Relaxed structures from a DFT study of the aqueous equilibrium [Si(C4H5O6)(OH)3] ⇌ [Si(C4H4O6)(OH)3]⁻ + H⁺; ligand, in any protonation state: L-tartrate

They can include metastable forms and fragments. Learned potentials proposed many of the starting structures.

A dissolved species (4 C, 8 H, 9 O and 1 Si atoms, singlet), relaxed in B3LYP-D4 in a continuum of water:
22
pbc="F F F"
Si -1.065 1.583 -1.011
O 2.336 0.59 -0.837
C 1.952 -0.556 -0.681
O 2.186 -1.492 -1.579
C 1.186 -1.023 0.563
O 0.673 -2.318 0.33
C 0.08 -0.016 0.917
O -0.79 0.177 -0.181
C -0.708 -0.526 2.128
O -0.18 -0.736 3.201
O -2.001 -0.727 1.935
H 1.918 -1.027 1.387
H 0.561 0.924 1.231
O -1.562 1.141 -2.497
O 0.267 2.512 -0.942
O -2.236 2.5 -0.355
H 1.761 -2.326 -1.275
H 0.962 -2.918 1.034
H -2.226 -0.514 1.004
H -1.082 0.454 -2.984
H 1.132 2.056 -0.927
H -3.164 2.242 -0.463

A dissolved species (4 C, 6 H, 8 O and 1 Si atoms, singlet), relaxed in B3LYP-D4 in a continuum of water:
19
pbc="F F F"
Si 0.431 1.362 -1.244
O 2.631 -0.74 0.097
C 1.599 -1.269 0.456
O 1.512 -2.19 1.406
C 0.227 -0.915 -0.115
O 0.367 -0.292 -1.377
C -0.465 0.15 0.812
O -0.008 1.409 0.357
C -1.982 0.051 0.657
O -2.496 -0.902 1.422
O -2.622 0.747 -0.104
H -0.376 -1.828 -0.202
H -0.197 0.002 1.867
O 1.874 2.028 -1.544
O -0.563 2.136 -2.259
H 2.39 -2.36 1.8
H -3.456 -0.986 1.26
H 2.65 1.634 -1.114
H -1.514 1.962 -2.174

A dissolved species (4 C, 8 H, 9 O and 1 Si atoms, singlet), relaxed in B3LYP-D4 in a continuum of water:
22
pbc="F F F"
Si -1.017 1.581 -0.918
O 2.275 0.48 -0.852
C 1.852 -0.656 -0.745
O 1.979 -1.542 -1.715
C 1.129 -1.157 0.509
O 0.542 -2.414 0.238
C 0.088 -0.119 0.955
O -0.823 0.169 -0.088
C -0.678 -0.65 2.171
O -0.123 -0.939 3.211
O -1.986 -0.776 2.016
H 1.892 -1.236 1.3
H 0.619 0.785 1.29
O -0.049 1.665 -2.227
O -0.742 2.748 0.183
O -2.555 1.662 -1.436
H 1.527 -2.37 -1.437
H 0.854 -3.07 0.879
H -2.227 -0.501 1.105
H 0.9 1.489 -2.104
H -0.626 3.666 -0.102
H -2.828 1.184 -2.233

A dissolved species (4 C, 8 H, 9 O and 1 Si atoms, singlet), relaxed in B3LYP-D4 in a continuum of water:
22
pbc="F F F"
Si -0.011 1.171 -1.837
O -2.635 -1.88 0.758
C -1.426 -1.969 0.799
O -0.73 -2.949 0.231
C -0.524 -0.959 1.512
O -1.271 -0.034 2.256
C 0.394 -0.275 0.479
O -0.42 0.327 -0.493
C 1.304 0.752 1.153
O 1.35 1.921 0.828
O 2.052 0.212 2.104
H 0.107 -1.52 2.216
H 1.053 -1.04 0.033
O -0.045 2.786 -1.612
O -1.16 0.95 -2.972
O 1.457 0.589 -2.257
H -1.332 -3.566 -0.229
H -1.874 0.448 1.666
H 2.632 0.89 2.503
H 0.431 3.083 -0.818
H -1.299 0.062 -3.333
H 1.948 1.001 -2.985

A dissolved species (4 C, 8 H, 9 O and 1 Si atoms, singlet), relaxed in B3LYP-D4 in a continuum of water:
22
pbc="F F F"
Si -0.819 1.267 0.097
O -1.579 0.205 -1.033
C -1.28 -1.087 -0.919
O -1.691 -1.936 -1.678
C -0.356 -1.335 0.272
O -0.286 -0.114 0.986
C 1.043 -1.773 -0.199
O 1.597 -0.869 -1.14
C 2.022 -1.938 0.981
O 1.985 -1.003 1.922
O 2.836 -2.841 1.026
H -0.79 -2.128 0.903
H 0.964 -2.749 -0.693
O -1.602 2.027 1.319
O -1.655 2.615 -1.018
O 0.699 1.745 -0.345
H -1.63 3.545 -0.728
H 1.554 0.051 -0.807
H 0.812 2.517 -0.919
H -1.505 2.601 -1.98
H 1.206 -0.401 1.769
H -1.525 1.6 2.186

A dissolved species (4 C, 8 H, 9 O and 1 Si atoms, singlet), relaxed in B3LYP-D4 in a continuum of water:
22
pbc="F F F"
Si 2.23 1.416 0.016
O -2.825 -1.72 1.606
C -1.859 -1.968 0.916
O -1.59 -3.163 0.404
C -0.806 -0.932 0.53
O -0.964 0.261 1.265
C -0.83 -0.703 -1.007
O -2.122 -0.53 -1.524
C 0.073 0.487 -1.32
O -0.306 1.492 -1.874
O 1.319 0.316 -0.864
H 0.178 -1.343 0.797
H -0.396 -1.594 -1.487
O 2.835 2.644 -0.854
O 1.248 1.975 1.181
O 3.461 0.476 0.494
H -2.29 -3.8 0.648
H -1.854 0.631 1.135
H -2.475 0.335 -1.256
H 2.272 3.404 -1.07
H 0.445 1.443 1.388
H 4.257 0.873 0.878

A dissolved species (4 C, 8 H, 9 O and 1 Si atoms, singlet), relaxed in B3LYP-D4 in a continuum of water:
22
pbc="F F F"
Si -0.115 -0.092 1.604
O 1.208 -2.493 -1.623
C 0.804 -1.386 -1.915
O 0.504 -1.075 -3.169
C 0.641 -0.26 -0.897
O 0.895 -0.707 0.407
C -0.802 0.347 -0.881
O -1.039 0.772 0.427
C -0.919 1.503 -1.857
O -0.643 1.373 -3.042
O -1.33 2.646 -1.357
H 1.371 0.524 -1.172
H -1.539 -0.414 -1.197
O 0.338 1.19 2.536
O -1.343 -1.051 2.14
O 1.103 -1.11 2.853
H 0.121 -0.158 -3.261
H -1.453 2.528 -0.387
H 0.039 2.053 2.212
H -1.164 -1.628 2.896
H 1.874 -0.607 3.169
H 1.449 -1.956 2.517

A dissolved species (4 C, 8 H, 9 O and 1 Si atoms, singlet), relaxed in B3LYP-D4 in a continuum of water:
22
pbc="F F F"
Si 2.559 0.837 -0.668
O 0.963 0.737 -0.159
C 0.488 0.022 0.853
O 1.175 -0.639 1.604
C -1.023 0.117 1.002
O -1.467 -0.691 2.066
C -1.732 -0.305 -0.293
O -1.487 -1.654 -0.624
C -3.237 -0.004 -0.216
O -4.032 -0.967 -0.664
O -3.683 1.051 0.184
H -1.256 1.181 1.186
H -1.352 0.315 -1.12
O 3.208 -0.623 -0.955
O 3.307 1.666 0.511
O 2.377 1.614 -2.077
H -0.687 -1.05 2.525
H -1.536 -2.193 0.186
H -3.484 -1.73 -0.946
H 3.504 -1.173 -0.213
H 4.271 1.774 0.502
H 3.125 1.715 -2.685

A dissolved species with 12 outer waters (4 C, 32 H, 21 O and 1 Si atoms, singlet), relaxed in B3LYP-D4 in a continuum of water:
58
pbc="F F F"
Si -0.076 0.727 -1.292
O -2.189 -1.349 2.099
C -0.991 -1.534 1.983
O -0.459 -2.603 1.424
C 0.061 -0.531 2.463
O -0.515 0.515 3.201
C 0.853 -0.015 1.236
O -0.065 0.526 0.331
C 1.869 1.023 1.708
O 1.808 2.21 1.426
O 2.797 0.496 2.474
H 0.759 -1.066 3.123
H 1.418 -0.853 0.801
O -0.299 2.311 -1.614
O -1.38 -0.048 -1.901
O 1.325 0.142 -1.876
H -1.16 -3.188 0.946
H -1.178 1.018 2.66
H 3.264 1.22 3.022
H -0.368 2.917 -0.814
H -1.343 -1.042 -2.012
H 1.738 0.518 -2.712
O -1.998 -3.548 -4.663
H -2.441 -2.848 -5.169
H -2.653 -4.262 -4.613
O 2.416 1.211 -4.025
H 2.178 0.742 -4.839
H 1.926 2.072 -4.063
O 3.594 2.27 4.161
H 3.837 3.135 3.795
H 2.655 2.366 4.47
O -1.186 -2.69 -2.177
H -0.196 -2.786 -2.146
H -1.471 -3.002 -3.069
O -3.511 0.691 -0.237
H -4.107 1.255 -0.752
H -2.828 0.39 -0.879
O 1.519 -2.655 -1.982
H 1.564 -1.676 -1.938
H 1.778 -2.961 -1.082
O -0.428 3.672 0.644
H 0.372 3.217 0.989
H -1.168 3.2 1.093
O -2.04 -4.017 0.001
H -1.819 -3.573 -0.864
H -2.979 -3.832 0.157
O -2.33 2.047 1.828
H -2.785 1.563 1.091
H -3.038 2.39 2.395
O 2.133 -3.437 0.621
H 1.28 -3.177 1.025
H 2.189 -4.397 0.747
O 0.974 3.507 -3.745
H 0.325 3.699 -4.439
H 0.449 3.146 -2.992
O 0.959 2.211 4.879
H 0.493 3.06 4.84
H 0.465 1.623 4.261

A dissolved species (4 C, 7 H, 9 O and 1 Si atoms, charge -1, singlet), relaxed in B3LYP-D4 in a continuum of water:
21
pbc="F F F"
Si 0.639 1.476 0.839
O 1.154 -2.456 -1.672
C 1.188 -1.256 -1.492
O 2.312 -0.572 -1.667
C -0.054 -0.428 -1.129
O 0.317 0.855 -0.663
C -0.991 -1.183 -0.183
O -0.362 -1.306 1.082
C -2.364 -0.472 -0.079
O -3.066 -0.439 -1.109
O -2.66 0.008 1.056
H -0.588 -0.296 -2.084
H -1.176 -2.176 -0.624
O 1.32 2.941 0.616
O 1.741 0.545 1.618
O -0.72 1.776 1.672
H 2.153 0.379 -1.504
H -1.046 -1.156 1.759
H 2.228 2.989 0.285
H 1.456 -0.379 1.724
H -1.482 1.152 1.555

A dissolved species (4 C, 7 H, 9 O and 1 Si atoms, charge -1, singlet), relaxed in B3LYP-D4 in a continuum of water:
21
pbc="F F F"
Si 1.297 -0.315 1.476
O -0.458 0.193 2.115
C -1.409 0.096 1.252
O -2.594 0.363 1.456
C -0.896 -0.426 -0.093
O 0.502 -0.538 -0.009
C -1.272 0.499 -1.255
O -0.595 1.737 -1.191
C -1.042 -0.191 -2.607
O -0.388 0.526 -3.512
O -1.454 -1.306 -2.862
H -1.364 -1.41 -0.268
H -2.354 0.702 -1.205
O 2.831 -0.688 0.821
O 1.197 -1.553 2.598
O 1.83 1.183 1.987
H 0.322 1.574 -0.906
H 2.838 -1.461 0.24
H 1.159 1.705 2.447
H 2.005 -2.084 2.638
H -0.156 1.395 -3.121

A dissolved species (4 C, 7 H, 9 O and 1 Si atoms, charge -1, singlet), relaxed in B3LYP-D4 in a continuum of water:
21
pbc="F F F"
Si 1.274 -0.305 1.425
O -0.504 0.111 2.069
C -1.447 -0.026 1.204
O -2.644 0.185 1.405
C -0.906 -0.52 -0.142
O 0.495 -0.567 -0.055
C -1.323 0.393 -1.3
O -0.718 1.667 -1.218
C -1.041 -0.27 -2.656
O -0.42 0.493 -3.546
O -1.386 -1.404 -2.925
H -1.327 -1.523 -0.323
H -2.415 0.533 -1.258
O 2.782 -0.661 0.703
O 1.252 -1.526 2.571
O 1.727 1.224 1.935
H 0.204 1.555 -0.927
H 3.545 -0.365 1.218
H 1.041 1.708 2.415
H 2.053 -2.07 2.547
H -0.24 1.368 -3.142

A dissolved species (4 C, 7 H, 9 O and 1 Si atoms, charge -1, singlet), relaxed in B3LYP-D4 in a continuum of water:
21
pbc="F F F"
Si -0.744 1.781 -0.291
O -0.814 0.457 2.68
C -0.035 -0.465 2.304
O 0.26 -1.482 2.971
C 0.651 -0.369 0.913
O 0.508 0.875 0.249
C 0.192 -1.542 0.018
O -1.201 -1.6 -0.157
C 0.925 -1.5 -1.323
O 2.241 -1.643 -1.183
O 0.374 -1.35 -2.395
H 1.726 -0.501 1.101
H 0.499 -2.47 0.523
O -0.129 3.071 -1.075
O -1.65 0.954 -1.387
O -1.71 2.172 0.952
H -1.505 -0.842 -0.697
H 2.677 -1.596 -2.055
H 0.486 3.658 -0.608
H -1.289 0.807 -2.275
H -1.46 1.585 1.734

A dissolved species (4 C, 5 H, 8 O and 1 Si atoms, charge -1, singlet), relaxed in B3LYP-D4 in a continuum of water:
18
pbc="F F F"
Si 1.814 -0.442 -0.299
O 1.759 0.532 1.088
C 0.56 0.491 1.696
O 0.308 1.106 2.704
C -0.424 -0.395 0.921
O 0.335 -1.107 -0.062
C -1.482 0.483 0.241
O -0.839 1.448 -0.57
C -2.446 -0.384 -0.611
O -2.481 -0.099 -1.837
O -3.099 -1.273 -0.018
H -0.902 -1.103 1.612
H -2.073 0.975 1.033
O 2.974 -1.553 -0.196
O 2.036 0.433 -1.639
H -1.19 1.275 -1.47
H 3.769 -1.511 -0.75
H 1.382 1.123 -1.841

A dissolved species (4 C, 5 H, 8 O and 1 Si atoms, charge -1, singlet), relaxed in B3LYP-D4 in a continuum of water:
18
pbc="F F F"
Si -1.591 1.017 0.684
O -0.065 1.753 0.821
C 0.802 1.318 -0.11
O 1.954 1.677 -0.158
C 0.143 0.306 -1.056
O -1.246 0.27 -0.738
C 0.777 -1.106 -0.971
O 1.923 -1.151 -1.79
C 1.134 -1.571 0.466
O 2.306 -1.985 0.626
O 0.237 -1.518 1.351
H 0.271 0.66 -2.09
H 0.001 -1.795 -1.352
O -2.745 2.128 0.539
O -1.875 0.012 1.912
H 2.624 -1.518 -1.211
H -3.457 2.212 1.193
H -1.192 -0.71 1.884

A dissolved species (4 C, 7 H, 9 O and 1 Si atoms, charge -1, singlet), relaxed in B3LYP-D4 in a continuum of water:
21
pbc="F F F"
Si 1.123 -0.923 0.122
O -3.525 0.147 -0.126
C -2.492 -0.362 -0.516
O -2.457 -1.604 -0.981
C -1.151 0.372 -0.541
O -0.137 -0.488 -0.987
C -0.732 0.872 0.884
O 0.185 -0.05 1.358
C -0.194 2.312 0.81
O -0.959 3.266 0.823
O 1.11 2.491 0.731
H -1.282 1.216 -1.238
H -1.618 0.931 1.535
O 1.186 -2.23 1.173
O 2.344 0.258 0.274
O 1.905 -1.828 -1.127
H -1.527 -1.794 -1.244
H 1.665 -2.983 0.799
H 1.637 1.631 0.62
H 3.072 0.192 -0.361
H 1.847 -1.428 -2.006

A dissolved species with 12 outer waters (4 C, 31 H, 21 O and 1 Si atoms, charge -1, singlet), relaxed in B3LYP-D4 in a continuum of water:
57
pbc="F F F"
Si 0.211 -1.275 1.097
O -1.277 -0.601 2.133
C -2.289 -0.215 1.451
O -3.307 0.307 1.924
C -2.104 -0.486 -0.042
O -0.797 -0.962 -0.23
C -2.367 0.778 -0.878
O -1.55 1.854 -0.495
C -2.29 0.418 -2.369
O -1.324 0.926 -3.114
O -3.111 -0.34 -2.86
H -2.844 -1.252 -0.335
H -3.411 1.075 -0.702
O 1.463 -1.909 0.136
O -0.014 -2.679 1.989
O 1.126 -0.05 1.768
H -0.619 1.706 -0.779
H 1.706 -1.396 -0.668
H 0.693 0.535 2.429
H 0.577 -3.413 1.727
H -0.609 1.436 -2.624
O 0.48 -1.188 -4.135
H -0.112 -0.419 -4.03
H 0.653 -1.248 -5.087
O 2.137 -0.443 -2.041
H 3.109 -0.287 -2.048
H 1.835 -0.774 -2.912
O 0.054 1.735 3.627
H -0.853 1.568 3.991
H 0.593 2.045 4.37
O 3.285 1.329 0.794
H 2.838 2.159 0.522
H 2.545 0.759 1.117
O 0.782 1.864 -1.892
H 1.356 1.055 -1.878
H 1.189 2.54 -1.298
O 1.746 3.549 0.019
H 2.045 4.461 -0.116
H 0.952 3.599 0.618
O 4.663 0.239 -1.3
H 5.111 0.964 -1.76
H 4.201 0.666 -0.53
O -1.517 -2.947 -3.117
H -2.211 -2.279 -2.99
H -0.772 -2.428 -3.487
O -0.482 3.468 1.556
H -1.036 2.905 0.979
H -0.265 2.892 2.327
O 1.92 -4.456 0.749
H 1.47 -5.044 0.125
H 1.868 -3.553 0.338
O -2.55 1.356 4.378
H -2.677 0.689 5.069
H -2.9 0.938 3.553
O -2.604 -3.688 1.853
H -3.026 -3.156 1.162
H -1.69 -3.324 1.916
